Relaxed structures from a DFT study of these cases:
- MoO2Cl2 adsorbed on a full inhibitor layer of trichloro(propyl)silane (bound by Si(nPr)Cl3 + H* → SiC3H7Cl2* + HCl; 2.7 per nm²) on amorphous Al2O3 with 7.2 OH per nm²
- the reaction O-H* + MoO2Cl2 → O-MoO2Cl* + HCl at a full inhibitor layer of trichloro(propyl)silane (bound by Si(nPr)Cl3 + H* → SiC3H7Cl2* + HCl; 2.7 per nm²) on amorphous Al2O3 with 7.2 OH per nm²
- the reaction O-[C3H7Cl2Si]* + MoO2Cl2 → O-MoOCl2(O[C3H7Cl2Si])* at a full inhibitor layer of trichloro(propyl)silane (bound by Si(nPr)Cl3 + H* → SiC3H7Cl2* + HCl; 2.7 per nm²) on amorphous Al2O3 with 7.2 OH per nm²
- MoO2Cl2 adsorbed on a full inhibitor layer of trichloro(propyl)silane (bound by Si(nPr)Cl3 + H* → SiC3H7Cl2* + HCl; 2.7 per nm²), less one molecule per cell, on amorphous Al2O3 with 7.2 OH per nm²
- the reaction O-H* + MoO2Cl2 → O-MoO2Cl* + HCl at a full inhibitor layer of trichloro(propyl)silane (bound by Si(nPr)Cl3 + H* → SiC3H7Cl2* + HCl; 2.7 per nm²), less one molecule per cell, on amorphous Al2O3 with 7.2 OH per nm²
- the reaction O-[C3H7Cl2Si]* + MoO2Cl2 → O-MoOCl2(O[C3H7Cl2Si])* at a full inhibitor layer of trichloro(propyl)silane (bound by Si(nPr)Cl3 + H* → SiC3H7Cl2* + HCl; 2.7 per nm²), less one molecule per cell, on amorphous Al2O3 with 7.2 OH per nm²

They can include metastable forms and reference structures, such as a clean host or a free molecule. Learned potentials proposed many of the starting structures, and made any amorphous part.

A slab (Al36C9Cl7H31MoO63Si3), relaxed in r2SCAN+rVV10 with the first 52 atoms held:
150
Lattice="10.3634 0 0 -0.0736 10.699 0 0 0 30" pbc="T T F"
H 0.559 4.656 6
H 9.607 0.713 6.199
H 5.632 10.403 6.731
O 0.467 5.129 6.829
O 9.748 10.666 6.761
H 9.216 6.821 7.071
O 5.081 10.394 7.52
H 5.85 3.325 7.611
H 1.074 0.032 7.696
O 8.667 6.339 7.703
O 9.895 2.857 7.856
O 7.309 9.059 7.923
O 7.394 1.112 8.008
O 5.21 2.731 8.013
O 2.407 3.369 8.13
Al 9.449 4.684 8.081
Al 1.776 5.05 8.104
O 2.843 6.349 8.106
Al 8.641 10.293 8.097
O 1.708 0.529 8.281
Al 1.059 2.227 8.485
Al 5.694 1.061 8.626
O 7.882 4.029 8.639
O 9.609 8.793 8.656
Al 8.473 2.212 8.85
Al 5.698 9.097 8.78
Al 8.071 7.672 8.858
O 3.776 9.044 9.201
Al 3.864 3.176 9.336
O 0.419 4.942 9.326
O 9.387 0.712 9.424
Al 3.141 7.388 9.432
O 4.031 1.361 9.509
O 6.329 7.542 9.528
Al 2.936 10.63 9.5
O 5.972 10.427 9.972
Al 6.879 4.149 10.114
O 0.801 2.328 10.245
O 5.134 4.168 10.174
Al 10.305 8.272 10.16
O 1.593 7.613 10.329
O 9.011 7.104 10.36
O 7.605 2.534 10.503
O 2.728 4.054 10.619
Al 0.226 0.58 10.739
O 4.096 6.629 10.674
Al 0.954 4.024 10.781
O 1.936 10.629 10.955
O 7.274 5.504 11.122
Al 5.875 6.843 11.183
O 9.971 9.604 11.252
Al 4.009 4.947 11.604
Al 5.888 10.124 11.639
Al 8.885 5.948 11.734
O 10.049 4.558 11.937
Al 8.035 1.819 12.086
Al 1.996 7.259 12.076
O 9.738 1.294 12.2
O 6.367 8.462 12.215
O 4.378 10.545 12.487
O 6.861 0.594 12.56
O 2.468 5.626 12.583
O 5.227 5.973 12.623
O 4.52 3.549 12.724
O 0.27 7.4 12.653
Al 2.548 10.392 12.676
Al 10.1 9.125 12.903
O 2.738 8.53 13.05
O 7.71 3.131 13.214
O 2.299 1.457 13.31
O 0.903 10.226 13.513
O 8.603 5.857 13.585
Al 0.393 1.205 13.709
Al 6.043 3.346 13.724
Al 3.542 2.541 13.775
Al 9.636 4.311 13.776
Al 7.074 8.53 13.908
O 8.819 8.564 13.927
Al 5.355 0.236 14.015
O 0.104 2.859 14.313
Al 2.239 5.413 14.324
Al 5.146 6.146 14.334
Al 9.963 7.01 14.428
O 5.098 1.913 14.455
O 0.528 5.453 14.549
O 6.484 7.172 14.845
O 6.628 10.048 14.777
O 2.906 3.836 14.85
O 6.053 4.692 14.858
O 3.493 6.598 14.852
Al 2.841 8.345 14.935
O 3.903 9.957 14.902
O 9.431 0.734 14.959
O 1.008 8.016 15.151
Al 7.603 5.703 15.345
O 8.575 4.076 15.606
Al 9.359 2.41 15.677
Al 7.987 0.129 15.759
H 2.696 3.622 15.776
O 8.957 6.826 15.943
H 3.934 10.149 15.853
H 0.85 8.222 16.087
O 7.644 1.843 16.321
H 8.631 7.651 16.332
O 2.926 8.507 16.731
Cl 2.497 1.305 16.938
O 8.167 9.629 16.971
O 7.137 5.307 17.136
O 10.168 2.395 17.211
Mo 7.267 3.551 17.269
Cl 5.139 3.008 17.742
Cl 1.896 4.471 17.748
Si 1.16 2.524 17.99
Cl 4.796 6.551 17.963
Si 3.792 8.343 18.047
Cl 5.208 9.878 18.034
Cl 0.364 9.373 18.275
H 7.416 7.36 18.4
Si 8.665 9.391 18.472
O 8.023 3.366 18.74
H 9.832 6.606 18.847
C 8.049 7.792 19.181
H 3.701 1.161 19.596
C 9.089 6.759 19.636
Cl 8.295 0.291 19.682
C 3.011 8.389 19.723
C 1.107 2.208 19.805
H 8.583 5.797 19.759
H 2.253 7.597 19.759
H 2.473 9.333 19.839
H 0.79 1.172 19.962
H 7.37 8.032 20.006
H 0.256 2.826 20.122
H 2.813 3.467 20.277
C 3.395 1.417 20.611
C 2.36 2.535 20.631
H 4.589 7.309 20.741
C 9.775 7.142 20.941
H 10.298 8.098 20.857
C 4.005 8.224 20.878
H 4.72 9.053 20.862
H 2.99 0.513 21.073
H 4.293 1.699 21.163
H 0.145 6.389 21.238
H 2.055 2.721 21.664
H 9.045 7.235 21.749
C 3.297 8.18 22.227
H 2.603 7.337 22.275
H 2.717 9.091 22.396
H 4.009 8.078 23.048

A slab (Al36C9Cl6H32O61Si3), relaxed in r2SCAN+rVV10 with the first 52 atoms held:
147
Lattice="10.3634 0 0 -0.0736 10.699 0 0 0 30" pbc="T T F"
H 0.559 4.656 6
H 9.607 0.713 6.199
H 5.632 10.403 6.731
O 0.467 5.129 6.829
O 9.748 10.666 6.761
H 9.216 6.821 7.071
O 5.081 10.394 7.52
H 5.85 3.325 7.611
H 1.074 0.032 7.696
O 8.667 6.339 7.703
O 9.895 2.857 7.856
O 7.309 9.059 7.923
O 7.394 1.112 8.008
O 5.21 2.731 8.013
O 2.407 3.369 8.13
Al 9.449 4.684 8.081
Al 1.776 5.05 8.104
O 2.843 6.349 8.106
Al 8.641 10.293 8.097
O 1.708 0.529 8.281
Al 1.059 2.227 8.485
Al 5.694 1.061 8.626
O 7.882 4.029 8.639
O 9.609 8.793 8.656
Al 8.473 2.212 8.85
Al 5.698 9.097 8.78
Al 8.071 7.672 8.858
O 3.776 9.044 9.201
Al 3.864 3.176 9.336
O 0.419 4.942 9.326
O 9.387 0.712 9.424
Al 3.141 7.388 9.432
O 4.031 1.361 9.509
O 6.329 7.542 9.528
Al 2.936 10.63 9.5
O 5.972 10.427 9.972
Al 6.879 4.149 10.114
O 0.801 2.328 10.245
O 5.134 4.168 10.174
Al 10.305 8.272 10.16
O 1.593 7.613 10.329
O 9.011 7.104 10.36
O 7.605 2.534 10.503
O 2.728 4.054 10.619
Al 0.226 0.58 10.739
O 4.096 6.629 10.674
Al 0.954 4.024 10.781
O 1.936 10.629 10.955
O 7.274 5.504 11.122
Al 5.875 6.843 11.183
O 9.971 9.604 11.252
Al 4.009 4.947 11.604
Al 5.885 10.115 11.64
Al 8.892 5.924 11.7
O 10.069 4.551 11.958
Al 8.004 1.815 12.091
Al 1.995 7.287 12.08
O 9.726 1.314 12.201
O 6.381 8.448 12.193
O 4.376 10.525 12.491
O 6.87 0.555 12.575
O 2.477 5.66 12.556
O 5.234 5.974 12.621
O 0.287 7.452 12.678
Al 2.536 10.396 12.698
O 4.499 3.59 12.789
Al 10.086 9.148 12.905
O 2.742 8.534 13.082
O 7.607 3.11 13.187
O 2.281 1.445 13.283
O 8.63 5.936 13.502
O 0.876 10.24 13.542
Al 0.356 1.221 13.724
Al 3.496 2.546 13.771
Al 6.006 3.325 13.805
Al 9.715 4.358 13.83
Al 7.082 8.508 13.875
Al 5.32 0.224 14.029
O 8.832 8.601 13.99
Al 2.267 5.42 14.292
Al 5.151 6.149 14.328
O 0.193 2.877 14.391
O 5.036 1.899 14.482
O 0.566 5.538 14.53
Al 9.967 7.068 14.45
O 2.587 3.737 14.741
H 1.649 3.357 14.838
O 6.531 7.132 14.787
O 6.571 9.975 14.767
O 9.351 0.828 14.917
O 6.036 4.712 14.918
O 3.509 6.574 14.857
O 3.789 10.033 14.9
Al 2.847 8.338 14.958
Al 7.643 5.625 15.073
O 1.011 8.054 15.228
O 8.65 4.168 15.356
Al 7.998 0.02 15.683
Al 9.174 2.502 15.722
H 3.742 10.314 15.828
O 8.91 6.687 15.956
H 0.816 8.386 16.119
O 7.516 1.688 16.208
H 9.43 6.126 16.548
O 3.086 8.429 16.739
H 6.948 1.938 16.939
O 8.246 9.654 16.978
Cl 2.614 1.82 17.226
O 10.025 2.451 17.243
Cl 1.383 4.869 17.675
Cl 5.272 6.73 17.91
Si 0.975 2.845 18.02
Si 4.033 8.401 18.002
Cl 5.244 10.1 17.95
Cl 0.576 9.709 18.139
H 8.068 7.184 18.34
Si 8.896 9.421 18.401
C 8.613 7.731 19.115
H 1.585 7.205 19.178
H 9.589 7.241 19.214
H 3.554 3.648 19.463
Cl 8.393 0.187 19.739
C 3.272 8.443 19.685
C 0.902 2.564 19.849
H 2.772 9.414 19.771
H 1.097 1.496 20.004
C 2.294 7.311 20.002
H 10.214 2.714 20.121
H 7.165 5.601 20.122
H 2.839 6.364 20.054
H 6.868 8.097 20.329
C 7.853 7.631 20.44
H 4.093 8.461 20.411
H 3.6 2.212 20.483
C 3.297 3.262 20.452
H 1.525 4.466 20.642
C 1.809 3.415 20.744
C 7.696 6.182 20.881
H 8.673 5.715 21.033
H 3.896 3.806 21.184
H 8.372 8.204 21.214
H 0.939 8.475 21.224
C 1.526 7.554 21.294
H 0.837 6.734 21.512
H 1.614 3.145 21.786
H 7.138 6.104 21.816
H 2.203 7.657 22.145

A slab (Al36C9Cl6H32O61Si3), relaxed in r2SCAN+rVV10 with the first 52 atoms held:
147
Lattice="10.3634 0 0 -0.0736 10.699 0 0 0 30" pbc="T T F"
H 0.559 4.656 6
H 9.607 0.713 6.199
H 5.632 10.403 6.731
O 0.467 5.129 6.829
O 9.748 10.666 6.761
H 9.216 6.821 7.071
O 5.081 10.394 7.52
H 5.85 3.325 7.611
H 1.074 0.032 7.696
O 8.667 6.339 7.703
O 9.895 2.857 7.856
O 7.309 9.059 7.923
O 7.394 1.112 8.008
O 5.21 2.731 8.013
O 2.407 3.369 8.13
Al 9.449 4.684 8.081
Al 1.776 5.05 8.104
O 2.843 6.349 8.106
Al 8.641 10.293 8.097
O 1.708 0.529 8.281
Al 1.059 2.227 8.485
Al 5.694 1.061 8.626
O 7.882 4.029 8.639
O 9.609 8.793 8.656
Al 8.473 2.212 8.85
Al 5.698 9.097 8.78
Al 8.071 7.672 8.858
O 3.776 9.044 9.201
Al 3.864 3.176 9.336
O 0.419 4.942 9.326
O 9.387 0.712 9.424
Al 3.141 7.388 9.432
O 4.031 1.361 9.509
O 6.329 7.542 9.528
Al 2.936 10.63 9.5
O 5.972 10.427 9.972
Al 6.879 4.149 10.114
O 0.801 2.328 10.245
O 5.134 4.168 10.174
Al 10.305 8.272 10.16
O 1.593 7.613 10.329
O 9.011 7.104 10.36
O 7.605 2.534 10.503
O 2.728 4.054 10.619
Al 0.226 0.58 10.739
O 4.096 6.629 10.674
Al 0.954 4.024 10.781
O 1.936 10.629 10.955
O 7.274 5.504 11.122
Al 5.875 6.843 11.183
O 9.971 9.604 11.252
Al 4.009 4.947 11.604
Al 5.884 10.116 11.641
Al 8.891 5.924 11.7
O 10.069 4.551 11.957
Al 8.007 1.814 12.09
Al 1.995 7.286 12.082
O 9.729 1.315 12.202
O 6.383 8.449 12.193
O 4.377 10.521 12.5
O 6.874 0.553 12.575
O 2.475 5.659 12.555
O 5.233 5.974 12.62
O 0.287 7.451 12.679
Al 2.535 10.392 12.695
O 4.504 3.585 12.786
Al 10.087 9.147 12.905
O 2.738 8.535 13.086
O 7.613 3.108 13.188
O 2.286 1.439 13.281
O 8.63 5.937 13.502
O 0.876 10.239 13.542
Al 0.362 1.223 13.723
Al 3.501 2.541 13.768
Al 6.009 3.322 13.803
Al 9.715 4.36 13.828
Al 7.085 8.51 13.875
Al 5.324 0.216 14.038
O 8.834 8.602 13.991
Al 2.267 5.415 14.291
Al 5.152 6.149 14.328
O 0.201 2.882 14.388
O 5.04 1.894 14.482
O 0.565 5.538 14.531
Al 9.966 7.069 14.451
O 2.587 3.731 14.73
H 1.644 3.352 14.817
O 6.534 7.132 14.781
O 6.586 9.979 14.772
O 9.363 0.838 14.921
O 6.039 4.71 14.913
O 3.507 6.572 14.852
O 3.816 10 14.923
Al 2.843 8.332 14.964
Al 7.642 5.626 15.073
O 1.006 8.055 15.23
O 8.653 4.17 15.354
Al 8.014 0.026 15.684
Al 9.181 2.51 15.725
H 3.792 10.263 15.857
O 8.909 6.687 15.961
H 0.819 8.335 16.142
O 7.525 1.692 16.214
H 9.432 6.118 16.54
O 3.056 8.397 16.755
H 6.977 1.931 16.964
O 8.289 9.684 16.99
Cl 2.568 1.654 17.14
O 10.03 2.484 17.248
Cl 1.548 4.792 17.634
Cl 5.251 6.611 17.779
Si 1.032 2.795 17.974
Si 4.039 8.29 17.986
Cl 5.259 9.99 17.956
Cl 0.514 9.369 18.36
Si 8.805 9.453 18.465
H 8.211 7.121 18.558
C 8.179 7.931 19.295
H 1.695 6.946 19.498
H 7.115 8.107 19.49
Cl 8.448 0.375 19.679
C 3.395 8.251 19.72
C 1.048 2.523 19.797
H 2.828 9.175 19.881
H 0.854 1.457 19.963
H 3.156 6.122 19.985
H 9.389 3.207 20.109
C 2.572 7.034 20.143
H 2.058 2.723 20.172
H 0.243 4.433 20.406
H 9.924 7.253 20.36
H 4.287 8.337 20.355
C 0.015 3.371 20.546
H 8.134 5.485 20.589
C 8.888 7.518 20.585
C 8.193 6.344 21.263
H 8.933 8.367 21.276
H 7.172 6.607 21.551
C 2.132 7.124 21.598
H 1.524 8.016 21.766
H 1.538 6.254 21.89
C 10.338 3.042 22.033
H 10.089 1.991 22.188
H 8.727 6.029 22.163
H 2.995 7.18 22.266
H 0.945 3.227 22.501
H 9.592 3.644 22.554

A slab (Al36C9Cl8H32MoO63Si3), relaxed in r2SCAN+rVV10 with the first 52 atoms held:
152
Lattice="10.3634 0 0 -0.0736 10.699 0 0 0 30" pbc="T T F"
H 0.559 4.656 6
H 9.607 0.713 6.199
H 5.632 10.403 6.731
O 0.467 5.129 6.829
O 9.748 10.666 6.761
H 9.216 6.821 7.071
O 5.081 10.394 7.52
H 5.85 3.325 7.611
H 1.074 0.032 7.696
O 8.667 6.339 7.703
O 9.895 2.857 7.856
O 7.309 9.059 7.923
O 7.394 1.112 8.008
O 5.21 2.731 8.013
O 2.407 3.369 8.13
Al 9.449 4.684 8.081
Al 1.776 5.05 8.104
O 2.843 6.349 8.106
Al 8.641 10.293 8.097
O 1.708 0.529 8.281
Al 1.059 2.227 8.485
Al 5.694 1.061 8.626
O 7.882 4.029 8.639
O 9.609 8.793 8.656
Al 8.473 2.212 8.85
Al 5.698 9.097 8.78
Al 8.071 7.672 8.858
O 3.776 9.044 9.201
Al 3.864 3.176 9.336
O 0.419 4.942 9.326
O 9.387 0.712 9.424
Al 3.141 7.388 9.432
O 4.031 1.361 9.509
O 6.329 7.542 9.528
Al 2.936 10.63 9.5
O 5.972 10.427 9.972
Al 6.879 4.149 10.114
O 0.801 2.328 10.245
O 5.134 4.168 10.174
Al 10.305 8.272 10.16
O 1.593 7.613 10.329
O 9.011 7.104 10.36
O 7.605 2.534 10.503
O 2.728 4.054 10.619
Al 0.226 0.58 10.739
O 4.096 6.629 10.674
Al 0.954 4.024 10.781
O 1.936 10.629 10.955
O 7.274 5.504 11.122
Al 5.875 6.843 11.183
O 9.971 9.604 11.252
Al 4.009 4.947 11.604
Al 5.875 10.111 11.637
Al 8.89 5.93 11.7
O 10.073 4.559 11.959
Al 7.997 1.801 12.091
Al 2.001 7.285 12.079
O 9.722 1.305 12.209
O 6.379 8.453 12.188
O 4.378 10.545 12.49
O 6.875 0.53 12.584
O 2.469 5.651 12.554
O 5.234 5.965 12.608
O 0.302 7.456 12.684
Al 2.544 10.403 12.698
O 4.473 3.601 12.819
Al 10.102 9.15 12.903
O 2.756 8.537 13.066
O 7.584 3.071 13.205
O 2.272 1.458 13.291
O 8.647 5.96 13.496
O 0.887 10.244 13.543
Al 0.36 1.221 13.73
Al 3.488 2.545 13.807
Al 5.992 3.333 13.822
Al 9.735 4.399 13.828
Al 7.1 8.536 13.866
Al 5.35 0.229 14.03
O 8.846 8.625 13.985
Al 2.277 5.411 14.289
Al 5.158 6.155 14.313
O 0.16 2.882 14.38
O 5.034 1.898 14.493
Al 9.98 7.086 14.465
O 0.582 5.545 14.562
O 6.532 7.15 14.738
O 2.58 3.731 14.808
O 3.516 6.563 14.837
O 6.601 9.988 14.801
H 1.649 3.357 14.909
O 6.041 4.728 14.916
Al 2.869 8.333 14.939
O 3.822 10.016 14.885
O 9.369 0.824 14.962
Al 7.642 5.663 15.08
O 1.038 8.061 15.218
O 8.639 4.203 15.311
Al 9.099 2.526 15.62
Al 8.013 0.018 15.753
H 3.771 10.301 15.812
O 8.88 6.754 15.932
H 0.859 8.309 16.144
O 7.511 1.711 16.206
H 9.359 6.311 16.653
O 3.145 8.389 16.711
Cl 2.154 1.144 16.925
H 6.986 2.047 16.941
O 8.292 9.725 17.1
O 9.905 2.693 17.238
Cl 5.52 6.781 17.661
Cl 4.346 3.382 17.818
O 10.293 5.426 17.946
Si 4.145 8.31 17.928
Cl 5.229 10.108 17.951
Cl 0.574 9.001 18.215
Si 2.743 2.33 18.526
Si 8.922 9.414 18.522
Mo 10.089 3.868 18.552
Cl 7.706 4 18.637
O 1.538 3.376 18.818
H 7.922 7.238 18.772
H 1.973 6.559 19.092
C 8.287 7.973 19.497
H 3.519 5.893 19.574
C 3.454 8.048 19.62
Cl 8.973 0.423 19.695
C 2.792 6.677 19.808
H 2.748 8.851 19.846
H 4.006 0.774 19.91
H 2.268 0.557 20.038
C 3.063 1.313 20.03
H 9.164 7.515 19.968
H 6.377 8.77 20.121
H 4.284 8.156 20.327
H 6.29 6.281 20.497
C 7.223 8.24 20.565
H 4.077 3.927 20.716
Cl 9.904 3.837 20.871
C 2.272 6.49 21.226
C 6.751 6.951 21.226
C 3.051 2.111 21.344
H 5.155 2.662 21.294
H 7.634 8.918 21.318
H 1.838 5.498 21.362
H 2.086 2.612 21.456
C 4.18 3.128 21.454
H 1.501 7.229 21.46
H 7.591 6.414 21.673
H 3.08 6.609 21.953
H 6.023 7.153 22.016
H 3.124 1.396 22.169
H 4.185 3.596 22.44

A slab (Al36C6Cl6H26MoO63Si2), relaxed in r2SCAN+rVV10 with the first 52 atoms held:
140
Lattice="10.3634 0 0 -0.0736 10.699 0 0 0 30" pbc="T T F"
H 0.559 4.656 6
H 9.607 0.713 6.199
H 5.632 10.403 6.731
O 0.467 5.129 6.829
O 9.748 10.666 6.761
H 9.216 6.821 7.071
O 5.081 10.394 7.52
H 5.85 3.325 7.611
H 1.074 0.032 7.696
O 8.667 6.339 7.703
O 9.895 2.857 7.856
O 7.309 9.059 7.923
O 7.394 1.112 8.008
O 5.21 2.731 8.013
O 2.407 3.369 8.13
Al 9.449 4.684 8.081
Al 1.776 5.05 8.104
O 2.843 6.349 8.106
Al 8.641 10.293 8.097
O 1.708 0.529 8.281
Al 1.059 2.227 8.485
Al 5.694 1.061 8.626
O 7.882 4.029 8.639
O 9.609 8.793 8.656
Al 8.473 2.212 8.85
Al 5.698 9.097 8.78
Al 8.071 7.672 8.858
O 3.776 9.044 9.201
Al 3.864 3.176 9.336
O 0.419 4.942 9.326
O 9.387 0.712 9.424
Al 3.141 7.388 9.432
O 4.031 1.361 9.509
O 6.329 7.542 9.528
Al 2.936 10.63 9.5
O 5.972 10.427 9.972
Al 6.879 4.149 10.114
O 0.801 2.328 10.245
O 5.134 4.168 10.174
Al 10.305 8.272 10.16
O 1.593 7.613 10.329
O 9.011 7.104 10.36
O 7.605 2.534 10.503
O 2.728 4.054 10.619
Al 0.226 0.58 10.739
O 4.096 6.629 10.674
Al 0.954 4.024 10.781
O 1.936 10.629 10.955
O 7.274 5.504 11.122
Al 5.875 6.843 11.183
O 9.971 9.604 11.252
Al 4.009 4.947 11.604
Al 5.883 10.126 11.638
Al 8.891 5.922 11.701
O 10.068 4.551 11.961
Al 8.012 1.815 12.092
Al 2.004 7.285 12.077
O 9.732 1.31 12.213
O 6.377 8.455 12.18
O 4.383 10.542 12.495
O 6.885 0.548 12.579
O 2.471 5.655 12.556
O 5.236 5.974 12.616
O 0.297 7.453 12.683
Al 2.544 10.402 12.694
O 4.5 3.589 12.79
Al 10.1 9.151 12.904
O 2.751 8.54 13.067
O 7.613 3.11 13.188
O 2.288 1.448 13.283
O 8.638 5.943 13.51
O 0.888 10.241 13.542
Al 0.373 1.223 13.737
Al 3.507 2.542 13.781
Al 6.009 3.334 13.799
Al 9.711 4.355 13.838
Al 7.086 8.519 13.846
Al 5.341 0.227 14.039
O 8.836 8.61 13.981
Al 2.265 5.413 14.296
Al 5.15 6.157 14.323
O 0.191 2.88 14.396
Al 9.99 7.068 14.447
O 5.057 1.904 14.484
O 0.564 5.531 14.55
O 2.593 3.732 14.745
H 1.658 3.352 14.849
O 3.508 6.569 14.837
O 6.533 7.147 14.763
O 6.607 9.981 14.777
O 6.037 4.722 14.909
Al 2.853 8.337 14.938
O 3.83 10.02 14.895
O 9.398 0.827 14.967
Al 7.636 5.627 15.069
O 1.017 8.054 15.227
O 8.64 4.174 15.361
Al 7.977 10.687 15.702
Al 9.203 2.518 15.76
H 3.807 10.255 15.837
O 8.862 6.765 15.944
H 0.864 8.344 16.149
O 7.581 1.625 16.3
H 8.29 8.504 16.544
H 9.306 6.349 16.695
O 3.114 8.406 16.696
O 8.359 9.42 16.88
Cl 2.476 1.548 17.06
H 7.042 1.842 17.063
O 10.059 2.586 17.269
Cl 1.751 4.735 17.766
Cl 5.372 6.736 17.829
O 0.48 9.086 17.832
Si 1.073 2.777 18.016
Si 4.045 8.333 17.967
Cl 5.234 10.056 17.971
O 8.72 7.587 18.74
Mo 9.424 9.12 18.765
Cl 8.371 0.408 19.228
H 3.63 1.319 19.586
H 2.536 7.37 19.576
C 3.194 8.247 19.595
H 2.531 9.119 19.642
C 1.02 2.44 19.83
H 0.648 1.42 19.973
H 0.213 3.095 20.182
H 2.791 3.586 20.348
C 3.267 1.495 20.599
C 2.292 2.664 20.662
H 4.779 7.341 20.744
C 4.113 8.205 20.819
H 4.758 9.09 20.82
H 2.784 0.575 20.94
Cl 10.291 9.139 20.88
H 4.134 1.672 21.237
H 1.996 2.821 21.703
H 2.683 7.262 22.148
C 3.334 8.139 22.126
H 2.7 9.019 22.25
H 4.006 8.084 22.984

A slab (Al36C6Cl6H26MoO63Si2), relaxed in r2SCAN+rVV10 with the first 52 atoms held:
140
Lattice="10.3634 0 0 -0.0736 10.699 0 0 0 30" pbc="T T F"
H 0.559 4.656 6
H 9.607 0.713 6.199
H 5.632 10.403 6.731
O 0.467 5.129 6.829
O 9.748 10.666 6.761
H 9.216 6.821 7.071
O 5.081 10.394 7.52
H 5.85 3.325 7.611
H 1.074 0.032 7.696
O 8.667 6.339 7.703
O 9.895 2.857 7.856
O 7.309 9.059 7.923
O 7.394 1.112 8.008
O 5.21 2.731 8.013
O 2.407 3.369 8.13
Al 9.449 4.684 8.081
Al 1.776 5.05 8.104
O 2.843 6.349 8.106
Al 8.641 10.293 8.097
O 1.708 0.529 8.281
Al 1.059 2.227 8.485
Al 5.694 1.061 8.626
O 7.882 4.029 8.639
O 9.609 8.793 8.656
Al 8.473 2.212 8.85
Al 5.698 9.097 8.78
Al 8.071 7.672 8.858
O 3.776 9.044 9.201
Al 3.864 3.176 9.336
O 0.419 4.942 9.326
O 9.387 0.712 9.424
Al 3.141 7.388 9.432
O 4.031 1.361 9.509
O 6.329 7.542 9.528
Al 2.936 10.63 9.5
O 5.972 10.427 9.972
Al 6.879 4.149 10.114
O 0.801 2.328 10.245
O 5.134 4.168 10.174
Al 10.305 8.272 10.16
O 1.593 7.613 10.329
O 9.011 7.104 10.36
O 7.605 2.534 10.503
O 2.728 4.054 10.619
Al 0.226 0.58 10.739
O 4.096 6.629 10.674
Al 0.954 4.024 10.781
O 1.936 10.629 10.955
O 7.274 5.504 11.122
Al 5.875 6.843 11.183
O 9.971 9.604 11.252
Al 4.009 4.947 11.604
Al 5.88 10.127 11.641
Al 8.891 5.92 11.698
O 10.06 4.543 11.951
Al 8.013 1.814 12.09
Al 2.006 7.285 12.079
O 9.733 1.308 12.211
O 6.376 8.458 12.185
O 4.384 10.539 12.51
O 6.883 0.551 12.579
O 2.474 5.655 12.555
O 5.235 5.976 12.62
O 0.295 7.45 12.672
Al 2.543 10.397 12.694
O 4.505 3.584 12.786
Al 10.097 9.147 12.902
O 2.747 8.542 13.075
O 7.623 3.113 13.185
O 2.296 1.437 13.301
O 8.63 5.932 13.503
O 0.885 10.236 13.541
Al 0.373 1.219 13.732
Al 3.513 2.542 13.784
Al 6.016 3.334 13.793
Al 9.697 4.338 13.824
Al 7.086 8.521 13.853
O 8.836 8.6 13.977
Al 5.349 0.224 14.051
Al 2.262 5.412 14.296
Al 5.152 6.159 14.33
O 0.201 2.877 14.386
Al 9.988 7.051 14.427
O 5.065 1.905 14.489
O 0.555 5.515 14.514
O 2.589 3.729 14.744
H 1.646 3.35 14.825
O 3.505 6.572 14.837
O 6.538 7.147 14.771
O 6.627 9.991 14.788
O 6.042 4.719 14.902
O 3.857 10.001 14.927
O 9.408 0.831 14.969
Al 2.848 8.333 14.952
Al 7.64 5.619 15.073
O 1.017 8.027 15.221
O 8.642 4.158 15.363
Al 8.006 10.678 15.722
Al 9.232 2.515 15.775
O 8.882 6.742 15.934
H 3.851 10.203 15.877
H 0.871 8.181 16.177
O 7.632 1.603 16.367
H 8.354 8.49 16.467
H 9.36 6.303 16.651
O 3.077 8.413 16.724
O 8.414 9.386 16.854
H 7.107 1.82 17.14
O 10.143 2.602 17.25
Cl 2.7 2.003 17.439
Cl 1.432 5.098 17.618
Cl 5.175 6.469 17.714
O 0.281 8.434 17.924
Si 3.993 8.167 17.99
Si 1.035 3.091 18.073
Cl 5.352 9.76 18.07
O 8.173 7.528 18.719
Mo 9.244 8.821 18.811
Cl 8.678 0.313 19.254
H 2.052 8.005 19.391
H 3.392 0.125 19.647
H 3.497 4.076 19.591
C 3.122 7.968 19.618
C 0.859 2.968 19.913
H 3.329 6.942 19.937
H 10.151 3.084 20.108
H 1.103 1.936 20.189
H 1.801 10.3 20.382
H 1.366 4.977 20.522
C 2.883 10.345 20.526
C 3.176 3.813 20.602
H 3.498 2.787 20.793
C 1.668 3.954 20.766
C 3.448 8.95 20.753
Cl 10.001 8.536 20.949
H 4.531 9.006 20.902
H 3.708 4.467 21.295
H 3.152 0.29 21.386
H 3.03 8.544 21.679
H 1.399 3.801 21.815
